Relaxed structures from a DFT study of Cu on B's site in BN (F-43m)

They can include metastable forms and reference structures, such as a clean host or a free molecule. Learned potentials proposed many of the starting structures, and made any amorphous part.

A periodic cell (B127CuN128, net moment 2 μB), relaxed in HSE06:
256
Lattice="-7.1926 7.1926 7.1926 7.1926 -7.1926 7.1926 7.1926 7.1926 -7.1926" pbc="T T T"
N 6.298 6.283 -4.493
B 5.397 5.388 -3.597
N 4.496 2.697 -2.698
N 6.296 4.491 -2.695
N 4.499 6.288 -2.699
B 3.598 1.799 -1.8
B 10.789 1.797 -1.797
B 1.799 3.596 -1.8
B 5.395 3.594 -1.798
B 8.996 3.59 -1.797
B 3.597 5.392 -1.798
B 7.207 5.376 -1.79
B 5.423 7.154 -1.775
B 3.557 9.021 -1.775
N 0.897 0.902 -0.898
N 4.495 0.901 -0.899
N 11.686 0.898 -0.898
N 2.702 2.698 -0.904
N 6.293 2.696 -0.899
N 9.89 2.694 -0.898
N 0.902 4.499 -0.903
N 4.496 4.493 -0.898
N 8.098 4.484 -0.893
N 2.699 6.296 -0.902
N 6.302 6.26 -0.87
N 4.501 8.098 -0.908
N 2.663 9.9 -0.869
B -0.001 0 0.001
B 3.595 0.005 0.004
B 1.808 1.8 -0.009
B 5.394 1.798 0
B 8.979 1.797 -0.009
B 3.599 3.596 -0.002
B 7.192 3.591 0.004
B 1.801 5.398 -0.003
B 5.398 5.381 0.012
B 3.599 7.196 -0.005
B 1.784 8.995 0.012
N 0.897 -0.898 0.902
N 4.495 -0.891 0.907
N -0.9 0.899 0.9
N 2.7 0.901 0.899
N 6.292 0.9 0.9
N 9.865 0.895 0.879
N 0.922 2.702 0.878
N 4.496 2.697 0.9
N 8.088 2.695 0.899
N 2.703 4.5 0.896
N 6.293 4.487 0.907
N 0.903 6.3 0.896
N 4.496 6.294 0.898
N -0.9 8.093 0.9
N 2.697 8.093 0.898
N 0.89 9.89 0.907
B 3.597 -1.796 1.802
B 1.803 -0.002 1.8
B 5.393 0.003 1.802
B 8.977 -0.006 1.793
B 12.582 -0.03 1.776
B 0.029 1.802 1.776
B 3.598 1.799 1.799
B 7.19 1.798 1.799
B 10.759 1.794 1.776
B 1.81 3.602 1.793
B 5.394 3.593 1.802
B 8.985 3.598 1.8
B 0.005 5.407 1.793
B 3.599 5.398 1.797
B 7.19 5.392 1.802
B -1.798 7.195 1.799
B 1.801 7.196 1.797
B 5.394 7.194 1.797
B -0.004 8.991 1.802
B 3.597 8.991 1.797
B -1.799 10.787 1.799
B 1.795 10.787 1.802
B 0.001 12.582 1.8
N 11.57 0.781 2.577
N -0.782 2.814 2.577
N 2.703 -0.903 2.699
N 6.292 -0.9 2.698
N 9.866 -0.922 2.693
N 0.909 0.894 2.699
N 4.496 0.9 2.7
N 8.087 0.898 2.696
N 2.7 2.699 2.696
N 6.292 2.696 2.7
N 9.878 2.702 2.699
N 0.922 4.519 2.693
N 4.495 4.496 2.698
N 8.085 4.499 2.699
N -0.898 6.297 2.696
N 2.703 6.3 2.697
N 6.291 6.296 2.697
N -2.697 8.093 2.7
N 0.899 8.092 2.698
N 4.496 8.093 2.697
N -0.901 9.889 2.7
N 2.698 9.888 2.697
N 0.902 11.682 2.699
B 1.819 -1.82 3.6
B 5.395 -1.8 3.596
B 8.979 -1.809 3.596
B 0.052 -0.052 3.616
B 3.599 -0.002 3.598
B 7.19 -0.001 3.596
B 10.76 -0.028 3.591
B 1.803 1.795 3.596
B 5.394 1.798 3.597
B 8.984 1.801 3.596
B 0.028 3.625 3.591
B 3.597 3.597 3.596
B 7.189 3.598 3.598
B -1.802 5.4 3.596
B 1.809 5.406 3.596
B 5.393 5.396 3.596
B -3.599 7.196 3.598
B 0 7.194 3.596
B 3.599 7.196 3.596
B -1.799 8.991 3.597
B 1.799 8.99 3.596
B 0.001 10.786 3.598
Cu -1.799 1.799 3.674
N 8.09 -4.495 4.496
N 2.711 -2.712 4.497
N 6.293 -2.698 4.496
N 9.888 -2.699 4.495
N 0.945 -0.946 4.5
N 4.497 -0.901 4.496
N 8.089 -0.9 4.495
N 2.701 0.895 4.498
N 6.292 0.9 4.495
N 9.883 0.903 4.494
N 0.904 2.693 4.494
N 4.495 2.696 4.495
N 8.086 2.701 4.498
N -0.904 4.501 4.494
N 2.699 4.496 4.495
N 6.29 4.497 4.496
N -2.702 6.298 4.498
N 0.899 6.296 4.495
N 4.495 6.295 4.496
N -0.901 8.092 4.495
N 2.698 8.092 4.496
N 0.9 9.887 4.496
N -0.73 0.729 4.61
N -2.868 2.868 4.611
B 7.191 -5.393 5.395
B 5.395 -3.597 5.395
B 3.602 -1.804 5.396
B 7.192 -1.796 5.392
B 1.816 -0.015 5.402
B 5.395 0.002 5.392
B 8.988 0.002 5.394
B 0.038 1.769 5.418
B 3.598 1.797 5.395
B 7.19 1.799 5.395
B -1.829 3.635 5.418
B 1.8 3.595 5.394
B 5.393 3.594 5.392
B 8.972 3.611 5.402
B -3.612 5.413 5.402
B -0.002 5.397 5.394
B 3.596 5.392 5.392
B 7.185 5.4 5.396
B -1.8 7.195 5.395
B 1.795 7.193 5.392
B 5.392 7.194 5.395
B -0.003 8.99 5.392
N 6.294 -4.494 6.295
N 4.498 -2.698 6.294
N 2.708 -0.906 6.3
N 6.293 -0.893 6.289
N 0.932 0.889 6.323
N 4.496 0.899 6.294
N 8.088 0.901 6.295
N -0.906 2.691 6.285
N 2.699 2.696 6.295
N 6.291 2.697 6.294
N -2.708 4.529 6.323
N 0.896 4.493 6.29
N 4.494 4.49 6.289
N 8.08 4.503 6.3
N -4.503 6.305 6.3
N -0.901 6.296 6.295
N 2.693 6.29 6.289
N 6.29 6.295 6.294
N 0.893 8.091 6.289
B 5.394 -5.395 7.194
B 3.596 -3.596 7.194
B 7.198 -3.59 7.184
B 1.802 -1.803 7.198
B 5.395 -1.787 7.184
B 0.009 -0.01 7.205
B 3.601 0 7.196
B 7.192 0.004 7.191
B -1.799 1.798 7.188
B 1.811 1.794 7.205
B 5.394 1.798 7.193
B -3.607 3.606 7.205
B -0.004 3.593 7.188
B 3.596 3.593 7.191
B 7.187 3.597 7.196
B -5.4 5.399 7.198
B -1.803 5.408 7.205
B 1.794 5.391 7.19
B 5.392 5.384 7.184
B -0.004 7.193 7.191
B 3.589 7.186 7.184
N 4.495 -4.496 8.093
N 2.698 -2.698 8.095
N 6.297 -2.673 8.071
N 0.903 -0.904 8.1
N 4.496 -0.896 8.092
N -0.898 0.898 8.091
N 2.705 0.899 8.1
N -2.699 2.699 8.091
N 0.898 2.695 8.091
N 4.495 2.696 8.092
N -4.501 4.5 8.1
N -0.902 4.495 8.091
N 2.692 4.489 8.088
N 6.291 4.492 8.092
N 0.892 6.289 8.088
N 4.49 6.269 8.071
B 5.398 -3.567 8.969
B 3.594 -1.793 8.992
B 1.8 0.002 8.995
B -0.002 1.798 8.99
B 3.599 1.798 8.995
B -1.799 3.595 8.99
B 1.794 3.592 8.99
B -0.005 5.391 8.99
B 3.59 5.382 8.986
N 4.49 -2.686 9.892
N 2.693 -0.893 9.892
N 0.896 0.901 9.89
N -0.901 2.696 9.889
N 2.696 2.697 9.89
N -2.696 4.493 9.89
N 0.892 4.489 9.89
N 4.493 4.492 9.889
B 3.543 -3.544 10.81
B 1.776 -1.776 10.793
B -0.007 0.007 10.79
B -1.799 1.798 10.789
B 1.796 1.799 10.789
B -3.59 3.59 10.79
B -0.004 3.593 10.789
B 3.595 3.595 10.789
N 2.649 -2.65 11.693
N 0.884 -0.884 11.689
N -0.903 0.903 11.689
N 2.695 0.901 11.689
N -2.694 2.694 11.689
B 1.792 0.007 12.589

A periodic cell (B127CuN128, charge -1, net moment 1 μB), relaxed in HSE06:
256
Lattice="-7.1926 7.1926 7.1926 7.1926 -7.1926 7.1926 7.1926 7.1926 -7.1926" pbc="T T T"
B 7.194 7.186 -7.188
N 6.294 8.082 -6.285
B 5.396 7.19 -5.391
N 4.496 4.496 -4.493
N 6.292 6.292 -4.493
N 4.497 8.094 -4.496
B 3.597 3.594 -3.594
B 5.394 5.394 -3.596
B 8.988 5.394 -3.596
B 3.597 7.194 -3.598
N 2.703 4.491 -2.694
N 6.292 4.496 -2.699
N 9.878 4.496 -2.7
N 4.496 6.292 -2.699
N 8.085 6.297 -2.694
N 2.702 8.094 -2.7
B 7.193 1.801 -1.802
B 1.813 3.582 -1.79
B 5.396 3.599 -1.801
B 8.991 3.601 -1.803
B 3.596 5.392 -1.798
B 7.191 5.397 -1.798
B 5.392 7.19 -1.801
B 3.595 8.987 -1.802
N 4.499 0.896 -0.896
N 2.709 2.688 -0.891
N 6.294 2.706 -0.907
N 9.893 2.701 -0.905
N 0.933 4.486 -0.87
N 4.497 4.495 -0.899
N 8.088 4.499 -0.899
N 2.7 6.29 -0.899
N 6.291 6.293 -0.899
N 4.494 8.082 -0.907
N 2.69 9.883 -0.907
B 3.603 -0.008 0.012
B 7.202 0.01 -0.008
B 1.805 1.79 0.007
B 5.401 1.809 -0.009
B 8.998 1.805 -0.007
B 12.594 1.787 0.009
B 0.009 3.586 0.008
B 3.602 3.594 0.005
B 7.194 3.602 -0.004
B 1.809 5.387 0.009
B 5.394 5.394 0
B 8.979 5.401 0.009
B 3.593 7.186 -0.004
B 7.186 7.195 0.005
B 1.79 8.983 -0.007
B 5.387 8.979 -0.009
B 3.586 10.779 -0.008
B 1.786 12.58 -0.009
N 4.501 -0.905 0.91
N 11.689 -0.899 0.899
N 2.701 0.895 0.905
N 6.302 0.933 0.87
N 9.901 0.907 0.892
N 0.905 2.69 0.908
N 4.498 2.7 0.9
N 8.1 2.709 0.892
N -0.898 4.493 0.897
N 2.706 4.494 0.908
N 6.293 4.497 0.899
N 0.896 6.289 0.897
N 4.495 6.291 0.899
N 8.082 6.294 0.908
N 2.688 8.079 0.892
N 6.289 8.088 0.9
N 0.886 9.881 0.892
N 4.485 9.855 0.87
N 2.662 11.678 0.87
N 0.895 13.482 0.9
B 7.219 -1.765 1.789
B 10.789 -1.796 1.799
B 1.798 -0.005 1.804
B 5.427 0.027 1.789
B 9.005 0.013 1.791
B 0 1.795 1.802
B 3.6 1.798 1.804
B 7.206 1.813 1.791
B 10.796 1.806 1.794
B 1.801 3.595 1.802
B 5.396 3.597 1.799
B 8.998 3.603 1.794
B -0.003 5.392 1.794
B 3.598 5.392 1.801
B 7.189 5.396 1.801
B 1.79 7.185 1.794
B 5.392 7.192 1.799
B -0.008 8.983 1.794
B 3.582 8.975 1.791
B -1.801 10.791 1.801
B 1.783 10.775 1.791
B -0.001 12.584 1.799
N 6.451 -0.741 2.581
N 8.103 -2.697 2.701
N 2.685 -0.9 2.701
N 9.895 -0.895 2.695
N 0.893 0.901 2.7
N 4.495 0.91 2.701
N 8.135 0.943 2.692
N -0.901 2.699 2.697
N 2.694 2.702 2.7
N 6.297 2.703 2.695
N 9.904 2.711 2.695
N -2.694 4.499 2.696
N 0.896 4.496 2.697
N 4.496 4.496 2.7
N 8.094 4.498 2.697
N -0.903 6.29 2.696
N 2.694 6.291 2.697
N 6.292 6.292 2.7
N -2.697 8.089 2.697
N 0.884 8.077 2.695
N 4.491 8.085 2.695
N 2.652 9.845 2.692
N -0.902 9.887 2.697
N 0.892 11.684 2.695
Cu 5.394 -1.799 3.597
B 8.992 -1.798 3.597
B -0.002 0.001 3.599
B 3.559 0.036 3.621
B 7.229 0.036 3.572
B -1.799 1.8 3.597
B 1.779 1.816 3.603
B 5.394 1.8 3.597
B 9.008 1.816 3.591
B -3.591 3.602 3.595
B -0.007 3.602 3.598
B 3.594 3.597 3.599
B 7.194 3.597 3.595
B -1.799 5.394 3.597
B 1.795 5.394 3.597
B 5.394 5.394 3.597
B -3.591 7.186 3.598
B -0.007 7.186 3.595
B 3.594 7.191 3.595
B -1.799 8.988 3.597
B 1.779 8.972 3.591
B 5.394 8.988 3.597
B -0.002 10.787 3.595
B 3.559 10.752 3.572
N 8.103 -0.9 4.492
N -0.902 0.901 4.496
N 2.652 0.943 4.501
N 6.292 0.91 4.492
N -2.697 2.699 4.496
N 0.884 2.711 4.498
N 4.491 2.703 4.498
N 8.094 2.702 4.493
N -4.494 4.496 4.496
N -0.903 4.499 4.497
N 2.694 4.498 4.496
N 6.292 4.496 4.494
N -2.694 6.29 4.497
N 0.896 6.292 4.496
N 4.496 6.292 4.494
N -4.482 8.077 4.498
N -0.901 8.089 4.496
N 2.694 8.086 4.493
N 6.297 8.085 4.498
N -2.695 9.887 4.496
N 0.893 9.887 4.493
N 4.495 9.878 4.492
N 6.451 -2.856 4.612
N 4.336 -0.741 4.612
B 5.427 -3.624 5.404
B 3.569 -1.765 5.404
B 7.219 -1.832 5.404
B 1.782 0.013 5.403
B 5.36 0.027 5.404
B 8.99 -0.005 5.389
B -0.008 1.806 5.399
B 3.582 1.813 5.403
B 7.187 1.798 5.389
B -1.801 3.598 5.399
B 1.79 3.603 5.399
B 5.392 3.597 5.394
B 8.987 3.595 5.391
B -3.595 5.392 5.399
B -0.003 5.396 5.399
B 3.598 5.396 5.392
B 7.189 5.392 5.392
B -5.387 7.185 5.399
B -1.796 7.19 5.399
B 1.801 7.193 5.391
B 5.396 7.192 5.394
B -3.59 8.983 5.399
B 3.6 8.991 5.389
N 6.302 -4.53 6.323
N 4.501 -2.692 6.284
N 2.662 -0.89 6.323
N 6.287 -0.905 6.284
N 0.886 0.907 6.301
N 4.485 0.933 6.323
N 8.087 0.895 6.288
N -0.904 2.699 6.297
N 2.688 2.709 6.301
N 6.289 2.7 6.294
N -2.7 4.493 6.296
N 0.896 4.5 6.297
N 4.495 4.497 6.294
N 8.082 4.494 6.285
N -4.494 6.289 6.297
N -0.898 6.295 6.296
N 2.706 6.294 6.285
N 6.293 6.291 6.294
N -6.285 8.079 6.301
N 0.905 8.098 6.285
N 4.498 8.088 6.294
B 3.603 -3.589 7.181
B 5.394 -1.798 7.18
B 3.586 0.01 7.201
B 7.185 -0.008 7.181
B 1.79 1.805 7.2
B 5.387 1.809 7.202
B -0.008 3.603 7.204
B 3.593 3.602 7.197
B 7.186 3.594 7.188
B -1.799 5.394 7.205
B 1.809 5.401 7.184
B 5.394 5.394 7.193
B 3.602 7.195 7.188
N 4.499 -4.493 8.089
N 2.699 -2.693 8.089
N 4.493 -0.897 8.09
N 2.69 0.905 8.1
N 6.288 0.896 8.089
N 0.894 2.701 8.098
N 4.494 2.706 8.1
N -0.905 4.501 8.102
N 2.7 4.499 8.092
N 6.291 4.495 8.092
N 0.933 6.303 8.063
B 5.396 -3.595 8.987
B 3.598 -1.796 8.987
B 1.794 0.001 8.995
B 5.392 -0.002 8.987
B -0.005 1.798 8.997
B 3.595 1.801 8.995
B -1.832 3.569 8.982
B 1.797 3.601 8.997
B -3.624 5.361 8.982
N -2.856 4.337 9.773
N 2.699 -0.9 9.89
N 0.901 0.894 9.893
N -0.9 2.685 9.893
N 2.702 2.694 9.893
B 1.8 -1.798 10.789
B 0.001 -0.002 10.791
B 1.816 1.78 10.795
B 0.036 3.559 10.814
N 0.901 -0.902 11.689
N 0.943 2.653 11.693
B 0.013 1.783 12.595

A periodic cell (B127CuN128, charge -2), relaxed in HSE06:
256
Lattice="-7.1926 7.1926 7.1926 7.1926 -7.1926 7.1926 7.1926 7.1926 -7.1926" pbc="T T T"
B 7.197 7.186 -7.186
N 6.296 8.079 -6.281
B 5.397 7.188 -5.39
N 4.495 4.498 -4.492
N 6.293 6.291 -4.493
N 4.497 8.092 -4.496
B 3.593 3.597 -3.593
B 5.394 5.394 -3.596
N 4.497 2.697 -2.697
N 2.701 4.491 -2.693
N 6.293 4.498 -2.7
N 9.884 4.499 -2.701
N 4.495 6.29 -2.7
N 6.291 8.092 -2.697
B 7.197 1.805 -1.805
B 1.808 3.584 -1.786
B 5.397 3.6 -1.802
B 8.999 3.606 -1.808
B 3.593 5.391 -1.799
B 7.195 5.398 -1.799
B 5.391 7.188 -1.803
B 3.591 8.984 -1.805
N 2.71 2.687 -0.889
N 6.296 2.71 -0.912
N 9.896 2.704 -0.906
N 0.94 4.485 -0.858
N 4.497 4.495 -0.899
N 8.089 4.5 -0.9
N 2.699 6.288 -0.9
N 6.291 6.294 -0.899
N 4.493 8.079 -0.912
N 2.687 9.88 -0.912
B 7.204 0.012 -0.01
B 1.808 1.788 0.01
B 5.404 1.81 -0.012
B 9.001 1.808 -0.01
B 12.597 1.786 0.012
B 0.011 3.584 0.01
B 3.603 3.592 0.007
B 7.197 3.603 -0.007
B 1.81 5.384 0.012
B 5.394 5.394 0
B 8.979 5.404 0.012
B 3.591 7.186 -0.007
B 7.185 7.197 0.007
B 1.788 8.98 -0.01
B 5.384 8.979 -0.012
B 3.584 10.777 -0.01
B 1.786 12.577 -0.012
N 11.69 -0.899 0.899
N 2.704 0.892 0.906
N 6.303 0.94 0.858
N 9.903 0.909 0.889
N 0.908 2.687 0.912
N 4.5 2.699 0.9
N 8.101 2.71 0.889
N -0.896 4.491 0.903
N 2.71 4.493 0.912
N 6.293 4.497 0.899
N 0.898 6.288 0.901
N 4.495 6.291 0.899
N 8.079 6.296 0.912
N 2.687 8.078 0.889
N 6.288 8.09 0.9
N 4.485 9.849 0.858
N 0.885 9.88 0.889
N 2.656 11.678 0.858
N 0.897 13.481 0.9
B 7.203 -1.761 1.787
B 10.786 -1.795 1.799
B 1.806 -0.01 1.808
B 5.431 0.011 1.787
B 9 0.012 1.786
B 0.004 1.791 1.805
B 3.606 1.789 1.808
B 7.204 1.808 1.786
B 10.795 1.805 1.794
B -1.795 3.597 1.796
B 1.804 3.592 1.805
B 5.398 3.594 1.799
B 8.997 3.603 1.794
B -0.001 5.391 1.796
B 3.6 5.391 1.802
B 7.188 5.397 1.803
B 1.791 7.186 1.794
B 5.391 7.195 1.799
B -0.007 8.984 1.794
B 3.584 8.981 1.786
B -1.801 10.793 1.803
B 1.788 10.777 1.786
B 0.002 12.583 1.799
N 6.45 -0.742 2.54
N 8.097 -2.693 2.702
N 2.691 -0.904 2.702
N 9.894 -0.895 2.693
N 0.897 0.898 2.702
N 4.499 0.905 2.702
N 8.132 0.94 2.688
N -0.899 2.697 2.699
N 2.697 2.699 2.702
N 6.297 2.701 2.693
N 9.902 2.71 2.695
N -2.695 4.498 2.697
N 0.899 4.495 2.699
N 4.498 4.495 2.7
N 8.092 4.497 2.697
N -0.902 6.29 2.697
N 2.696 6.291 2.697
N 6.29 6.293 2.7
N -2.698 8.092 2.699
N 0.886 8.079 2.695
N 4.491 8.087 2.694
N 2.656 9.849 2.688
N -0.901 9.889 2.697
N 0.894 11.684 2.693
B 7.203 -3.607 3.633
B 1.806 -1.798 3.596
Cu 5.394 -1.798 3.596
B 8.982 -1.798 3.596
B 0.002 -0.001 3.6
B 3.585 0.011 3.633
B 7.203 0.011 3.559
B 10.786 -0.001 3.593
B -1.799 1.798 3.596
B 1.786 1.81 3.606
B 5.394 1.79 3.596
B 9.002 1.81 3.586
B -3.592 3.6 3.593
B -0.005 3.6 3.599
B 3.597 3.594 3.6
B 7.192 3.594 3.593
B -1.799 5.394 3.596
B 1.798 5.394 3.596
B 5.394 5.394 3.596
B -3.592 7.188 3.599
B -0.005 7.188 3.594
B 3.597 7.195 3.593
B -1.799 8.991 3.596
B 1.786 8.979 3.586
B 0.002 10.789 3.593
B 3.585 10.778 3.559
N 0.895 -0.895 4.499
N 8.097 -0.904 4.491
N 2.656 0.94 4.505
N 6.289 0.905 4.491
N 9.891 0.898 4.49
N -2.698 2.697 4.493
N 0.886 2.71 4.498
N 4.491 2.701 4.499
N 8.091 2.699 4.49
N -0.902 4.498 4.495
N 2.696 4.497 4.496
N 6.29 4.495 4.493
N -2.695 6.29 4.495
N 0.899 6.294 4.493
N 4.498 6.293 4.493
N 8.092 6.291 4.496
N -4.483 8.079 4.498
N -0.899 8.092 4.493
N 2.697 8.09 4.49
N 0.897 9.89 4.49
N 4.499 9.884 4.491
N 6.45 -2.854 4.652
N 4.338 -0.742 4.652
B 7.204 -5.404 5.406
B 5.431 -3.607 5.405
B 3.585 -1.761 5.405
B 7.203 -1.835 5.405
B 1.788 0.012 5.406
B 5.357 0.011 5.405
B 8.982 -0.01 5.384
B -0.007 1.805 5.399
B 3.584 1.808 5.406
B 7.182 1.789 5.384
B -1.802 3.597 5.397
B 1.791 3.603 5.399
B 5.391 3.594 5.394
B 8.984 3.592 5.388
B -3.596 5.391 5.397
B -0.001 5.398 5.397
B 3.6 5.397 5.39
B 7.188 5.392 5.39
B -5.388 7.186 5.399
B -1.795 7.192 5.397
B 1.804 7.197 5.388
B 5.398 7.195 5.394
B -3.59 8.984 5.399
B 3.606 8.999 5.384
N 6.303 -4.537 6.335
N 4.499 -2.693 6.299
N 2.656 -0.89 6.335
N 6.289 -0.904 6.299
N 0.885 0.909 6.303
N 4.485 0.94 6.335
N 8.085 0.892 6.287
N -0.905 2.698 6.292
N 2.687 2.711 6.303
N 6.288 2.699 6.293
N -2.702 4.491 6.289
N 0.898 4.5 6.292
N 4.495 4.497 6.294
N 8.079 4.493 6.281
N -4.495 6.288 6.292
N -0.896 6.297 6.289
N 2.71 6.296 6.281
N 6.293 6.292 6.294
N -6.284 8.078 6.303
N -2.693 8.091 6.292
N 0.908 8.101 6.28
N 4.5 8.09 6.293
B 3.606 -3.586 7.184
B 5.394 -1.798 7.185
B 3.584 0.012 7.203
B 7.182 -0.011 7.184
B 1.788 1.808 7.203
B 5.384 1.81 7.205
B -0.011 3.606 7.201
B 3.591 3.603 7.199
B 7.185 3.592 7.186
B -1.799 5.394 7.201
B 1.81 5.405 7.181
B 5.394 5.394 7.193
B -3.587 7.182 7.201
B 3.603 7.197 7.186
N 4.5 -4.495 8.094
N 2.697 -2.692 8.094
N 4.491 -0.895 8.096
N 2.687 0.909 8.105
N 6.288 0.898 8.094
N 0.892 2.704 8.099
N 4.493 2.71 8.105
N -0.904 4.5 8.086
N 2.699 4.5 8.092
N 6.291 4.495 8.091
N -2.693 6.289 8.086
N 0.94 6.303 8.051
B 3.597 -1.795 8.988
B 1.791 0.004 8.998
B 5.391 -0.001 8.988
B -0.011 1.807 9.001
B 3.591 1.805 8.998
B -1.836 3.585 8.98
B 1.789 3.606 9.001
B -3.608 5.357 8.98
N -2.855 4.338 9.733
N 2.696 -0.899 9.892
N 0.898 0.897 9.895
N -0.904 2.691 9.894
N 2.699 2.698 9.895
B 1.798 -1.798 10.789
B -0.001 0.002 10.793
B -1.799 1.806 10.789
B 1.81 1.786 10.799
N 2.696 -2.698 11.686
N -0.896 0.895 11.692
N 0.94 2.656 11.698
